Relaxed structures from a DFT study of an adlayer of Cp on Ru(0001)

They can include metastable forms and reference structures, such as a clean host or a free molecule. Learned potentials proposed many of the starting structures, and made any amorphous part.

A slab (C25H25Ru100), relaxed in rev-vdW-DF2 with the first 50 atoms held:
150
Lattice="13.5531 0 0 -6.7765 11.7373 0 0 0 25" pbc="T T F"
Ru 0 1.565 6
Ru 2.711 1.565 6
Ru 5.421 1.565 6
Ru 8.132 1.565 6
Ru 10.842 1.565 6
Ru -1.355 3.912 6
Ru 1.355 3.912 6
Ru 4.066 3.912 6
Ru 6.777 3.912 6
Ru 9.487 3.912 6
Ru -2.711 6.26 6
Ru 0 6.26 6
Ru 2.711 6.26 6
Ru 5.421 6.26 6
Ru 8.132 6.26 6
Ru -4.066 8.607 6
Ru -1.355 8.607 6
Ru 1.355 8.607 6
Ru 4.066 8.607 6
Ru 6.776 8.607 6
Ru -5.421 10.955 6
Ru -2.711 10.955 6
Ru 0 10.955 6
Ru 2.711 10.955 6
Ru 5.421 10.955 6
Ru 1.355 0.782 8.138
Ru 4.066 0.782 8.138
Ru 6.777 0.782 8.138
Ru 9.487 0.782 8.138
Ru 12.198 0.782 8.138
Ru 0 3.13 8.138
Ru 2.711 3.13 8.138
Ru 5.421 3.13 8.138
Ru 8.132 3.13 8.138
Ru 10.843 3.13 8.138
Ru -1.355 5.477 8.138
Ru 1.355 5.477 8.138
Ru 4.066 5.477 8.138
Ru 6.777 5.477 8.138
Ru 9.487 5.477 8.138
Ru -2.711 7.825 8.138
Ru 0 7.825 8.138
Ru 2.711 7.825 8.138
Ru 5.421 7.825 8.138
Ru 8.132 7.825 8.138
Ru -4.066 10.172 8.138
Ru -1.355 10.172 8.138
Ru 1.355 10.172 8.138
Ru 4.066 10.172 8.138
Ru 6.777 10.172 8.138
Ru 8.12 6.247 10.239
Ru -4.057 8.619 10.242
Ru 1.354 8.602 10.237
Ru 0.007 1.573 10.259
Ru 2.717 1.573 10.286
Ru 5.409 1.572 10.26
Ru 8.143 1.565 10.27
Ru 10.852 1.569 10.268
Ru -1.361 3.907 10.265
Ru 1.361 3.905 10.265
Ru 4.066 3.914 10.274
Ru 6.781 3.905 10.297
Ru 9.481 3.907 10.287
Ru 5.416 6.247 10.289
Ru -2.714 6.267 10.285
Ru -0.008 6.267 10.266
Ru 2.714 6.252 10.28
Ru -1.372 8.617 10.288
Ru 4.067 8.607 10.277
Ru 6.77 8.603 10.251
Ru -0.004 10.935 10.274
Ru -5.419 10.958 10.281
Ru -2.7 10.952 10.296
Ru 2.719 10.95 10.28
Ru 5.421 10.961 10.258
Ru 1.394 0.772 12.312
Ru 4.046 0.758 12.326
Ru 6.779 0.793 12.283
Ru 9.527 0.798 12.295
Ru -0.006 3.125 12.348
Ru 10.85 3.114 12.319
Ru -1.36 5.478 12.312
Ru 4.095 5.502 12.324
Ru 6.75 5.491 12.339
Ru 9.492 5.454 12.343
Ru 0.003 7.843 12.331
Ru 2.731 7.817 12.325
Ru 5.398 7.792 12.322
Ru 8.119 7.821 12.298
Ru -4.04 10.207 12.326
Ru 6.8 10.165 12.323
Ru 12.21 0.783 12.43
Ru 2.695 3.14 12.434
Ru 5.421 3.145 12.388
Ru 8.148 3.095 12.408
Ru 1.353 5.494 12.354
Ru -2.741 7.8 12.43
Ru 1.39 10.187 12.378
Ru 4.083 10.192 12.364
Ru -1.336 10.207 12.484
H 6.927 0.948 14.191
C 6.899 2.073 14.178
C 8.376 6.137 14.309
C 0.357 4.783 14.413
C 8.27 7.586 14.404
C 0.109 8.265 14.438
C 1.35 9.049 14.391
C 5.52 9.697 14.408
C 6.739 10.48 14.449
C 11.675 0.225 14.539
C 13.11 0.152 14.494
C 1.813 2.944 14.538
C 0.386 3.325 14.46
C 2.603 4.14 14.534
C 1.702 5.299 14.491
C 9.763 5.744 14.46
C -3.001 6.987 14.525
C -3.922 8.097 14.486
C 1.033 10.456 14.502
C 4.37 10.582 14.48
H 7.533 5.487 14.575
C -0.975 9.248 14.561
C -0.435 10.558 14.59
H 4.735 2.189 14.735
C 5.683 2.73 14.652
H -0.532 5.35 14.711
H 2.317 8.621 14.686
H 5.46 8.641 14.698
C 8.027 2.729 14.811
H 0.216 0.913 14.903
H 9.02 2.287 14.896
H 3.616 4.21 14.922
H 10.077 4.821 14.949
H 1.972 6.253 14.943
H 7.443 8.05 14.94
H -3.716 9.1 14.861
H 7.661 10.144 14.923
H 11.132 1.039 15.022
H 2.157 2.002 14.969
H -0.39 2.794 15.018
H -2.043 7.019 15.041
H 0.078 7.337 15.016
H -1.915 9.025 15.043
H 1.692 11.201 14.953
H 3.49 10.293 15.054
H -0.96 11.383 15.072
C 6.103 3.703 15.621
C 7.485 3.676 15.735
H 5.439 4.34 16.206
H 8.073 4.285 16.421

A slab (C25H25Ru100), relaxed in rev-vdW-DF2 with the first 50 atoms held:
150
Lattice="13.5531 0 0 -6.7765 11.7373 0 0 0 25" pbc="T T F"
Ru 0 1.565 6
Ru 2.711 1.565 6
Ru 5.421 1.565 6
Ru 8.132 1.565 6
Ru 10.842 1.565 6
Ru -1.355 3.912 6
Ru 1.355 3.912 6
Ru 4.066 3.912 6
Ru 6.777 3.912 6
Ru 9.487 3.912 6
Ru -2.711 6.26 6
Ru 0 6.26 6
Ru 2.711 6.26 6
Ru 5.421 6.26 6
Ru 8.132 6.26 6
Ru -4.066 8.607 6
Ru -1.355 8.607 6
Ru 1.355 8.607 6
Ru 4.066 8.607 6
Ru 6.776 8.607 6
Ru -5.421 10.955 6
Ru -2.711 10.955 6
Ru 0 10.955 6
Ru 2.711 10.955 6
Ru 5.421 10.955 6
Ru 1.355 0.782 8.138
Ru 4.066 0.782 8.138
Ru 6.777 0.782 8.138
Ru 9.487 0.782 8.138
Ru 12.198 0.782 8.138
Ru 0 3.13 8.138
Ru 2.711 3.13 8.138
Ru 5.421 3.13 8.138
Ru 8.132 3.13 8.138
Ru 10.843 3.13 8.138
Ru -1.355 5.477 8.138
Ru 1.355 5.477 8.138
Ru 4.066 5.477 8.138
Ru 6.777 5.477 8.138
Ru 9.487 5.477 8.138
Ru -2.711 7.825 8.138
Ru 0 7.825 8.138
Ru 2.711 7.825 8.138
Ru 5.421 7.825 8.138
Ru 8.132 7.825 8.138
Ru -4.066 10.172 8.138
Ru -1.355 10.172 8.138
Ru 1.355 10.172 8.138
Ru 4.066 10.172 8.138
Ru 6.777 10.172 8.138
Ru -1.347 3.91 10.243
Ru -4.059 8.598 10.242
Ru -0.007 1.573 10.285
Ru 2.711 1.574 10.284
Ru 5.419 1.562 10.266
Ru 8.139 1.558 10.254
Ru 10.839 1.567 10.265
Ru 1.357 3.919 10.277
Ru 4.072 3.912 10.275
Ru 6.78 3.915 10.267
Ru 9.493 3.916 10.279
Ru -2.716 6.258 10.268
Ru 0.006 6.272 10.268
Ru 2.717 6.255 10.269
Ru 5.432 6.255 10.279
Ru 8.139 6.258 10.282
Ru -1.354 8.615 10.272
Ru 1.359 8.612 10.262
Ru 4.065 8.599 10.259
Ru 6.78 8.609 10.279
Ru -0.012 10.945 10.292
Ru -5.436 10.959 10.263
Ru -2.706 10.962 10.269
Ru 2.71 10.951 10.265
Ru 5.417 10.96 10.264
Ru 1.359 0.829 12.306
Ru 4.046 0.801 12.315
Ru 6.788 0.773 12.339
Ru 9.483 0.767 12.304
Ru 0.005 3.137 12.341
Ru 2.69 3.107 12.315
Ru 6.818 5.498 12.323
Ru -2.729 7.847 12.347
Ru 2.711 7.831 12.348
Ru 5.455 7.794 12.315
Ru 8.129 7.807 12.33
Ru 0.007 7.853 12.305
Ru -4.118 10.209 12.349
Ru 1.357 10.16 12.319
Ru 6.761 10.184 12.335
Ru 12.187 0.753 12.41
Ru 5.42 3.129 12.424
Ru 8.136 3.142 12.367
Ru 10.876 3.113 12.393
Ru -1.307 5.505 12.368
Ru 1.394 5.5 12.397
Ru 4.09 5.487 12.399
Ru 9.534 5.465 12.392
Ru 4.048 10.157 12.375
Ru -1.382 10.184 12.453
C 7.907 1.914 14.407
C -1.62 3.337 14.412
C -0.905 4.605 14.409
C -2.984 8.379 14.43
C -4.183 9.207 14.372
C 6.372 10.454 14.449
C 12.816 0.148 14.494
C 11.384 0.288 14.51
C 6.657 1.178 14.45
C 5.577 2.186 14.503
C 7.636 3.329 14.472
C 6.187 3.487 14.504
C 10.533 3.641 14.489
C 2.093 5.116 14.494
C 3.545 5.124 14.513
C 10.341 5.107 14.466
C -1.849 5.665 14.477
C 1.635 6.481 14.477
C 3.988 6.484 14.489
C 2.808 7.371 14.459
C -1.836 9.298 14.518
C 5.096 9.74 14.45
C -3.812 10.595 14.459
C -2.341 10.645 14.51
C 4.012 10.681 14.507
H 8.837 1.436 14.718
H 8.408 8.79 14.684
H 5.017 8.714 14.797
H -0.041 0.88 14.908
H 4.586 1.977 14.913
H -1.183 2.455 14.867
H 1.591 4.255 14.929
H 0.057 4.704 14.874
H -1.564 6.609 14.926
H 0.669 6.814 14.861
H 4.97 6.783 14.86
H 3.036 10.473 14.948
H -4.434 11.387 14.88
H 6.631 0.236 14.999
H 10.868 1.136 14.952
H 9.855 2.976 15.009
H 8.259 4.06 14.976
H 4.065 4.296 14.976
H 5.774 4.383 14.957
H 2.791 8.299 15.037
H -0.885 9.018 14.975
H -1.837 11.47 14.998
H 9.553 5.574 15.071
H -3.051 7.501 15.066
H 7.192 10.082 15.063

A slab (C30H30Ru100), relaxed in rev-vdW-DF2 with the first 50 atoms held:
160
Lattice="13.5531 0 0 -6.7765 11.7373 0 0 0 25" pbc="T T F"
Ru 0 1.565 6
Ru 2.711 1.565 6
Ru 5.421 1.565 6
Ru 8.132 1.565 6
Ru 10.842 1.565 6
Ru -1.355 3.912 6
Ru 1.355 3.912 6
Ru 4.066 3.912 6
Ru 6.777 3.912 6
Ru 9.487 3.912 6
Ru -2.711 6.26 6
Ru 0 6.26 6
Ru 2.711 6.26 6
Ru 5.421 6.26 6
Ru 8.132 6.26 6
Ru -4.066 8.607 6
Ru -1.355 8.607 6
Ru 1.355 8.607 6
Ru 4.066 8.607 6
Ru 6.776 8.607 6
Ru -5.421 10.955 6
Ru -2.711 10.955 6
Ru 0 10.955 6
Ru 2.711 10.955 6
Ru 5.421 10.955 6
Ru 1.355 0.782 8.138
Ru 4.066 0.782 8.138
Ru 6.777 0.782 8.138
Ru 9.487 0.782 8.138
Ru 12.198 0.782 8.138
Ru 0 3.13 8.138
Ru 2.711 3.13 8.138
Ru 5.421 3.13 8.138
Ru 8.132 3.13 8.138
Ru 10.843 3.13 8.138
Ru -1.355 5.477 8.138
Ru 1.355 5.477 8.138
Ru 4.066 5.477 8.138
Ru 6.777 5.477 8.138
Ru 9.487 5.477 8.138
Ru -2.711 7.825 8.138
Ru 0 7.825 8.138
Ru 2.711 7.825 8.138
Ru 5.421 7.825 8.138
Ru 8.132 7.825 8.138
Ru -4.066 10.172 8.138
Ru -1.355 10.172 8.138
Ru 1.355 10.172 8.138
Ru 4.066 10.172 8.138
Ru 6.777 10.172 8.138
Ru -4.071 8.613 10.242
Ru -0.004 1.559 10.264
Ru 2.711 1.559 10.273
Ru 5.411 1.564 10.264
Ru 8.117 1.578 10.271
Ru 10.852 1.564 10.27
Ru -1.357 3.906 10.282
Ru 1.356 3.91 10.261
Ru 4.051 3.912 10.286
Ru 6.776 3.905 10.251
Ru 9.473 3.912 10.293
Ru -2.707 6.259 10.268
Ru -0.004 6.265 10.269
Ru 2.713 6.254 10.282
Ru 5.409 6.251 10.264
Ru 8.139 6.259 10.277
Ru -1.353 8.616 10.275
Ru 1.365 8.595 10.252
Ru 4.065 8.628 10.281
Ru 6.785 8.602 10.283
Ru -5.416 10.951 10.272
Ru -2.705 10.951 10.277
Ru 0.007 10.964 10.259
Ru 2.723 10.953 10.267
Ru 5.427 10.954 10.271
Ru 1.394 0.744 12.312
Ru 4.059 0.774 12.331
Ru 6.712 0.804 12.316
Ru 9.444 0.808 12.284
Ru 5.412 3.07 12.309
Ru 10.838 3.144 12.344
Ru 6.762 5.43 12.288
Ru -1.349 5.485 12.312
Ru -2.714 7.823 12.336
Ru 2.711 7.829 12.323
Ru 5.393 7.802 12.305
Ru -4.044 10.198 12.319
Ru 1.415 10.184 12.349
Ru 12.22 0.775 12.381
Ru -0.014 3.132 12.352
Ru 2.716 3.136 12.369
Ru 8.133 3.082 12.386
Ru 1.352 5.471 12.393
Ru 4.124 5.481 12.376
Ru 9.496 5.461 12.398
Ru 8.139 7.805 12.391
Ru -0.001 7.861 12.354
Ru -1.325 10.204 12.399
Ru 4.122 10.162 12.382
Ru 6.805 10.173 12.418
H 8.89 0.984 14.116
H 6.616 5.244 14.153
H 5.634 7.681 14.185
C 8.894 2.117 14.264
C 5.505 5.434 14.336
C 1.283 2.762 14.448
C -2.962 7.498 14.444
C -4.255 8.173 14.45
C 1.287 8.917 14.399
C 12.635 0.466 14.496
H 11.123 2.414 14.518
C 0.071 3.559 14.472
C 2.432 3.632 14.475
C 0.493 4.962 14.484
C 1.922 5.017 14.501
C 8.909 5.862 14.49
C -3.231 6.062 14.457
C 4.999 6.801 14.477
C 8.258 7.181 14.494
C -0.09 8.461 14.455
C -0.932 9.686 14.512
C 6.222 9.884 14.54
C 4.759 10.109 14.494
C 1.325 10.357 14.488
C -0.054 10.816 14.496
C 6.881 11.15 14.509
C 4.58 11.541 14.493
H 2.13 8.274 14.681
H 6.419 0.073 14.83
H 1.341 1.724 14.77
C 10.116 2.684 14.848
H -2.514 5.327 14.822
H -4.377 9.202 14.802
H 10.474 0.295 14.88
H 8.443 4.98 14.921
H -0.148 5.751 14.874
H 2.489 5.844 14.921
H -5.66 11.302 14.889
H -0.767 1.395 15.037
H -0.83 3.261 15.004
H 3.359 3.346 14.969
H 7.32 7.32 15.027
H -0.326 7.574 15.045
H -2.154 7.881 15.05
H 6.672 9.025 15.028
H 4.065 9.458 15.024
H -1.901 9.748 15.004
H 2.138 10.902 14.959
H 6.788 2.183 15.092
C 7.827 2.485 15.198
C 5.12 4.74 15.543
C 4.329 6.886 15.722
H 5.38 3.712 15.783
C 9.788 3.331 16.028
C 8.382 3.21 16.242
H 3.861 7.769 16.153
C 4.415 5.623 16.355
H 10.48 3.849 16.693
H 7.833 3.634 17.082
H 3.97 5.376 17.32

A slab (C30H30Ru100), relaxed in rev-vdW-DF2 with the first 50 atoms held:
160
Lattice="13.5531 0 0 -6.7765 11.7373 0 0 0 25" pbc="T T F"
Ru 0 1.565 6
Ru 2.711 1.565 6
Ru 5.421 1.565 6
Ru 8.132 1.565 6
Ru 10.842 1.565 6
Ru -1.355 3.912 6
Ru 1.355 3.912 6
Ru 4.066 3.912 6
Ru 6.777 3.912 6
Ru 9.487 3.912 6
Ru -2.711 6.26 6
Ru 0 6.26 6
Ru 2.711 6.26 6
Ru 5.421 6.26 6
Ru 8.132 6.26 6
Ru -4.066 8.607 6
Ru -1.355 8.607 6
Ru 1.355 8.607 6
Ru 4.066 8.607 6
Ru 6.776 8.607 6
Ru -5.421 10.955 6
Ru -2.711 10.955 6
Ru 0 10.955 6
Ru 2.711 10.955 6
Ru 5.421 10.955 6
Ru 1.355 0.782 8.138
Ru 4.066 0.782 8.138
Ru 6.777 0.782 8.138
Ru 9.487 0.782 8.138
Ru 12.198 0.782 8.138
Ru 0 3.13 8.138
Ru 2.711 3.13 8.138
Ru 5.421 3.13 8.138
Ru 8.132 3.13 8.138
Ru 10.843 3.13 8.138
Ru -1.355 5.477 8.138
Ru 1.355 5.477 8.138
Ru 4.066 5.477 8.138
Ru 6.777 5.477 8.138
Ru 9.487 5.477 8.138
Ru -2.711 7.825 8.138
Ru 0 7.825 8.138
Ru 2.711 7.825 8.138
Ru 5.421 7.825 8.138
Ru 8.132 7.825 8.138
Ru -4.066 10.172 8.138
Ru -1.355 10.172 8.138
Ru 1.355 10.172 8.138
Ru 4.066 10.172 8.138
Ru 6.777 10.172 8.138
Ru -4.067 8.61 10.244
Ru -0.005 1.558 10.264
Ru 2.71 1.558 10.272
Ru 5.411 1.565 10.263
Ru 8.118 1.577 10.27
Ru 10.852 1.566 10.271
Ru -1.355 3.907 10.283
Ru 1.356 3.911 10.261
Ru 4.053 3.912 10.284
Ru 6.777 3.905 10.253
Ru 9.474 3.913 10.295
Ru -2.705 6.253 10.265
Ru -0.002 6.266 10.275
Ru 2.711 6.255 10.281
Ru 5.409 6.25 10.263
Ru 8.14 6.256 10.276
Ru -1.35 8.612 10.275
Ru 1.369 8.599 10.259
Ru 4.065 8.627 10.28
Ru 6.783 8.602 10.283
Ru -5.416 10.95 10.273
Ru -2.706 10.951 10.275
Ru 0.001 10.966 10.251
Ru 2.724 10.953 10.265
Ru 5.425 10.955 10.271
Ru 1.394 0.743 12.312
Ru 4.066 0.769 12.331
Ru 6.713 0.804 12.317
Ru 9.442 0.809 12.286
Ru 5.414 3.066 12.309
Ru 6.76 5.43 12.29
Ru -1.349 5.482 12.315
Ru -2.714 7.829 12.331
Ru 2.711 7.823 12.326
Ru 5.391 7.802 12.302
Ru -4.044 10.194 12.317
Ru 1.408 10.188 12.331
Ru 12.223 0.774 12.377
Ru -0.011 3.132 12.356
Ru 2.72 3.128 12.358
Ru 8.132 3.084 12.388
Ru 10.834 3.149 12.353
Ru 1.352 5.462 12.397
Ru 4.123 5.478 12.377
Ru 9.491 5.474 12.395
Ru 8.131 7.815 12.395
Ru 0.016 7.855 12.374
Ru -1.324 10.188 12.378
Ru 4.119 10.164 12.384
Ru 6.801 10.174 12.412
H 8.939 0.959 14.118
H 6.622 5.239 14.148
C 8.951 2.1 14.242
H 5.583 7.679 14.195
C 5.505 5.419 14.329
C 1.277 2.73 14.445
C -3.218 6.2 14.449
C -3.057 7.652 14.441
C 1.229 8.706 14.434
C 12.618 0.448 14.496
H 11.182 2.38 14.469
C 0.092 3.564 14.48
C 2.455 3.562 14.469
C 0.559 4.955 14.498
C 1.988 4.959 14.498
C 8.939 5.895 14.484
C 4.993 6.779 14.505
C 8.199 7.166 14.502
C -4.396 8.229 14.456
C -0.181 8.427 14.49
C -0.888 9.734 14.495
C 6.238 9.87 14.536
C 1.434 10.142 14.474
C 4.775 10.075 14.502
C 0.125 10.753 14.456
C 6.878 11.146 14.502
C 4.572 11.501 14.507
H 1.996 7.981 14.733
H 6.714 0.05 14.758
H 1.303 1.69 14.762
C 10.182 2.69 14.783
H -2.445 5.514 14.801
H -4.583 9.243 14.82
H 10.46 0.242 14.897
H 8.535 4.985 14.919
H -0.043 5.761 14.912
H 2.587 5.769 14.906
H 2.303 10.605 14.93
H -5.663 11.312 14.877
H -0.793 1.374 15.045
H 3.373 3.244 14.961
H -0.817 3.288 15.011
H 7.241 7.233 15.01
H -0.549 7.553 15.024
H 6.699 9.013 15.016
H 4.092 9.398 15.013
H -1.834 9.921 15.005
H 6.861 2.182 15.103
H -2.297 8.104 15.06
C 7.9 2.492 15.179
C 5.139 4.701 15.529
H 5.405 3.669 15.745
C 4.342 6.84 15.758
C 9.871 3.363 15.96
C 8.474 3.241 16.201
H 3.874 7.714 16.209
C 4.444 5.565 16.369
H 10.573 3.897 16.6
H 7.937 3.68 17.041
H 4.015 5.299 17.335

A slab (C30H30Ru100), relaxed in rev-vdW-DF2 with the first 50 atoms held:
160
Lattice="13.5531 0 0 -6.7765 11.7373 0 0 0 25" pbc="T T F"
Ru 0 1.565 6
Ru 2.711 1.565 6
Ru 5.421 1.565 6
Ru 8.132 1.565 6
Ru 10.842 1.565 6
Ru -1.355 3.912 6
Ru 1.355 3.912 6
Ru 4.066 3.912 6
Ru 6.777 3.912 6
Ru 9.487 3.912 6
Ru -2.711 6.26 6
Ru 0 6.26 6
Ru 2.711 6.26 6
Ru 5.421 6.26 6
Ru 8.132 6.26 6
Ru -4.066 8.607 6
Ru -1.355 8.607 6
Ru 1.355 8.607 6
Ru 4.066 8.607 6
Ru 6.776 8.607 6
Ru -5.421 10.955 6
Ru -2.711 10.955 6
Ru 0 10.955 6
Ru 2.711 10.955 6
Ru 5.421 10.955 6
Ru 1.355 0.782 8.138
Ru 4.066 0.782 8.138
Ru 6.777 0.782 8.138
Ru 9.487 0.782 8.138
Ru 12.198 0.782 8.138
Ru 0 3.13 8.138
Ru 2.711 3.13 8.138
Ru 5.421 3.13 8.138
Ru 8.132 3.13 8.138
Ru 10.843 3.13 8.138
Ru -1.355 5.477 8.138
Ru 1.355 5.477 8.138
Ru 4.066 5.477 8.138
Ru 6.777 5.477 8.138
Ru 9.487 5.477 8.138
Ru -2.711 7.825 8.138
Ru 0 7.825 8.138
Ru 2.711 7.825 8.138
Ru 5.421 7.825 8.138
Ru 8.132 7.825 8.138
Ru -4.066 10.172 8.138
Ru -1.355 10.172 8.138
Ru 1.355 10.172 8.138
Ru 4.066 10.172 8.138
Ru 6.777 10.172 8.138
Ru -4.072 8.614 10.241
Ru -0.004 1.559 10.264
Ru 2.711 1.56 10.273
Ru 5.411 1.563 10.263
Ru 8.117 1.577 10.271
Ru 10.851 1.564 10.27
Ru -1.358 3.906 10.282
Ru 1.356 3.91 10.261
Ru 4.05 3.913 10.286
Ru 6.777 3.905 10.251
Ru 9.473 3.912 10.291
Ru -2.707 6.261 10.27
Ru -0.004 6.265 10.268
Ru 2.713 6.254 10.282
Ru 5.409 6.252 10.264
Ru 8.139 6.259 10.276
Ru -1.353 8.616 10.276
Ru 1.363 8.594 10.251
Ru 4.064 8.628 10.282
Ru 6.785 8.603 10.283
Ru -5.416 10.951 10.272
Ru -2.705 10.951 10.277
Ru 0.007 10.963 10.26
Ru 2.723 10.954 10.268
Ru 5.427 10.953 10.271
Ru 1.393 0.744 12.312
Ru 4.057 0.775 12.331
Ru 6.712 0.802 12.315
Ru 9.444 0.808 12.284
Ru 5.411 3.07 12.308
Ru 10.84 3.142 12.34
Ru 6.762 5.431 12.289
Ru -1.348 5.485 12.312
Ru -2.714 7.821 12.34
Ru 2.71 7.831 12.323
Ru 5.392 7.803 12.306
Ru -4.043 10.199 12.319
Ru 12.218 0.778 12.379
Ru -0.014 3.131 12.353
Ru 2.716 3.138 12.369
Ru 8.133 3.082 12.386
Ru 1.352 5.474 12.391
Ru 4.125 5.479 12.376
Ru 9.497 5.457 12.399
Ru 8.141 7.803 12.388
Ru -0.002 7.861 12.352
Ru -1.326 10.208 12.405
Ru 1.416 10.184 12.354
Ru 4.121 10.162 12.382
Ru 6.805 10.174 12.419
H 8.863 0.991 14.115
H 6.605 5.248 14.157
H 5.644 7.69 14.188
C 8.863 2.12 14.274
C 5.495 5.444 14.338
C 1.265 2.768 14.448
C -2.938 7.454 14.446
C -4.215 8.157 14.446
C -0.075 8.463 14.449
C 1.292 8.955 14.396
C 12.621 0.475 14.494
C 0.057 3.569 14.473
C 2.418 3.634 14.473
C 0.483 4.97 14.483
C 1.912 5.02 14.501
C 8.899 5.855 14.491
C -3.238 6.024 14.461
C 5.004 6.816 14.484
C 8.274 7.188 14.489
C -0.946 9.668 14.514
C 6.219 9.895 14.541
C 4.755 10.114 14.494
C 1.294 10.394 14.49
C -0.099 10.821 14.503
C 6.872 11.164 14.509
C 4.569 11.544 14.49
H 11.087 2.426 14.554
H 2.148 8.331 14.683
H 6.352 0.066 14.85
H 1.319 1.73 14.772
H -2.538 5.276 14.833
H -4.318 9.189 14.796
H 10.46 0.296 14.874
C 10.076 2.678 14.884
H 8.415 4.982 14.921
H -0.157 5.761 14.87
H 2.482 5.846 14.92
H -5.67 11.319 14.889
H -0.786 1.406 15.034
H -0.85 3.275 14.999
H 3.341 3.344 14.972
H 7.344 7.349 15.031
H -0.284 7.576 15.05
H -2.117 7.819 15.046
H 6.673 9.039 15.032
H 4.062 9.461 15.024
H -1.916 9.702 15.006
H 2.092 10.956 14.967
H 6.744 2.18 15.07
C 7.782 2.481 15.196
C 5.099 4.75 15.54
C 4.331 6.902 15.725
H 5.348 3.718 15.777
C 9.731 3.32 16.061
H 3.87 7.788 16.159
C 8.319 3.2 16.251
C 4.401 5.635 16.354
H 10.412 3.834 16.738
H 7.758 3.62 17.085
H 3.95 5.389 17.316

A slab (C30H30Ru100), relaxed in rev-vdW-DF2 with the first 50 atoms held:
160
Lattice="13.5531 0 0 -6.7765 11.7373 0 0 0 25" pbc="T T F"
Ru 0 1.565 6
Ru 2.711 1.565 6
Ru 5.421 1.565 6
Ru 8.132 1.565 6
Ru 10.842 1.565 6
Ru -1.355 3.912 6
Ru 1.355 3.912 6
Ru 4.066 3.912 6
Ru 6.777 3.912 6
Ru 9.487 3.912 6
Ru -2.711 6.26 6
Ru 0 6.26 6
Ru 2.711 6.26 6
Ru 5.421 6.26 6
Ru 8.132 6.26 6
Ru -4.066 8.607 6
Ru -1.355 8.607 6
Ru 1.355 8.607 6
Ru 4.066 8.607 6
Ru 6.776 8.607 6
Ru -5.421 10.955 6
Ru -2.711 10.955 6
Ru 0 10.955 6
Ru 2.711 10.955 6
Ru 5.421 10.955 6
Ru 1.355 0.782 8.138
Ru 4.066 0.782 8.138
Ru 6.777 0.782 8.138
Ru 9.487 0.782 8.138
Ru 12.198 0.782 8.138
Ru 0 3.13 8.138
Ru 2.711 3.13 8.138
Ru 5.421 3.13 8.138
Ru 8.132 3.13 8.138
Ru 10.843 3.13 8.138
Ru -1.355 5.477 8.138
Ru 1.355 5.477 8.138
Ru 4.066 5.477 8.138
Ru 6.777 5.477 8.138
Ru 9.487 5.477 8.138
Ru -2.711 7.825 8.138
Ru 0 7.825 8.138
Ru 2.711 7.825 8.138
Ru 5.421 7.825 8.138
Ru 8.132 7.825 8.138
Ru -4.066 10.172 8.138
Ru -1.355 10.172 8.138
Ru 1.355 10.172 8.138
Ru 4.066 10.172 8.138
Ru 6.777 10.172 8.138
Ru -4.07 8.612 10.242
Ru -0.005 1.559 10.264
Ru 2.71 1.559 10.273
Ru 5.411 1.564 10.263
Ru 8.117 1.577 10.27
Ru 10.852 1.565 10.27
Ru -1.357 3.906 10.282
Ru 1.356 3.91 10.261
Ru 4.051 3.912 10.285
Ru 6.776 3.905 10.252
Ru 9.474 3.913 10.293
Ru -2.706 6.257 10.267
Ru -0.003 6.265 10.271
Ru 2.712 6.254 10.282
Ru 5.409 6.251 10.263
Ru 8.139 6.258 10.277
Ru -1.352 8.615 10.274
Ru 1.366 8.595 10.254
Ru 4.065 8.627 10.281
Ru 6.784 8.602 10.283
Ru -5.416 10.95 10.272
Ru -2.705 10.951 10.276
Ru 0.005 10.965 10.257
Ru 2.723 10.953 10.267
Ru 5.426 10.954 10.271
Ru 1.393 0.744 12.312
Ru 4.06 0.773 12.331
Ru 6.712 0.805 12.318
Ru 9.443 0.807 12.284
Ru 5.412 3.068 12.309
Ru 10.836 3.146 12.348
Ru 6.761 5.43 12.289
Ru -1.348 5.484 12.313
Ru -2.714 7.826 12.332
Ru 2.711 7.826 12.324
Ru 5.392 7.802 12.304
Ru -4.045 10.197 12.318
Ru 1.412 10.185 12.342
Ru 12.221 0.774 12.38
Ru -0.013 3.132 12.353
Ru 2.717 3.133 12.365
Ru 8.133 3.083 12.387
Ru 1.351 5.468 12.395
Ru 4.123 5.48 12.377
Ru 9.494 5.466 12.396
Ru 8.136 7.809 12.394
Ru 0.002 7.86 12.36
Ru -1.325 10.199 12.39
Ru 4.12 10.162 12.383
Ru 6.803 10.173 12.417
H 8.908 0.975 14.115
H 6.62 5.244 14.151
H 5.606 7.679 14.19
C 8.918 2.111 14.255
C 5.506 5.425 14.333
C 1.282 2.749 14.446
C -3.002 7.556 14.442
C 1.266 8.853 14.408
C 12.631 0.456 14.496
H 11.151 2.397 14.482
C 0.078 3.557 14.475
C 2.44 3.607 14.473
C 0.514 4.956 14.49
C 1.943 4.995 14.501
C 8.92 5.869 14.489
C -3.226 6.113 14.453
C 4.993 6.788 14.488
C 8.232 7.17 14.499
C -4.315 8.192 14.454
C -0.125 8.455 14.466
C -0.922 9.71 14.508
C 6.224 9.874 14.539
C 4.761 10.096 14.497
C 1.36 10.293 14.485
C 0.002 10.804 14.485
C 6.879 11.142 14.508
C 4.578 11.526 14.498
H 2.086 8.181 14.689
H 6.514 0.078 14.803
H 1.33 1.709 14.765
C 10.149 2.687 14.811
H -2.485 5.398 14.811
H -4.464 9.215 14.811
H 10.471 0.279 14.886
H 8.479 4.975 14.919
H -0.114 5.751 14.888
H 2.521 5.817 14.918
H 2.194 10.812 14.948
H -5.662 11.297 14.887
H -0.773 1.383 15.041
H -0.825 3.265 15.008
H 3.364 3.311 14.966
H 7.283 7.278 15.02
H -0.405 7.57 15.038
H 6.676 9.014 15.023
H 4.069 9.437 15.021
H -1.887 9.815 15.003
H 6.826 2.182 15.114
H -2.212 7.966 15.055
C 7.867 2.486 15.201
C 5.13 4.721 15.536
C 4.33 6.861 15.736
H 5.395 3.692 15.767
C 9.839 3.342 15.995
C 8.437 3.218 16.232
H 3.858 7.739 16.174
C 4.425 5.593 16.36
H 10.54 3.865 16.645
H 7.901 3.647 17.078
H 3.987 5.337 17.324
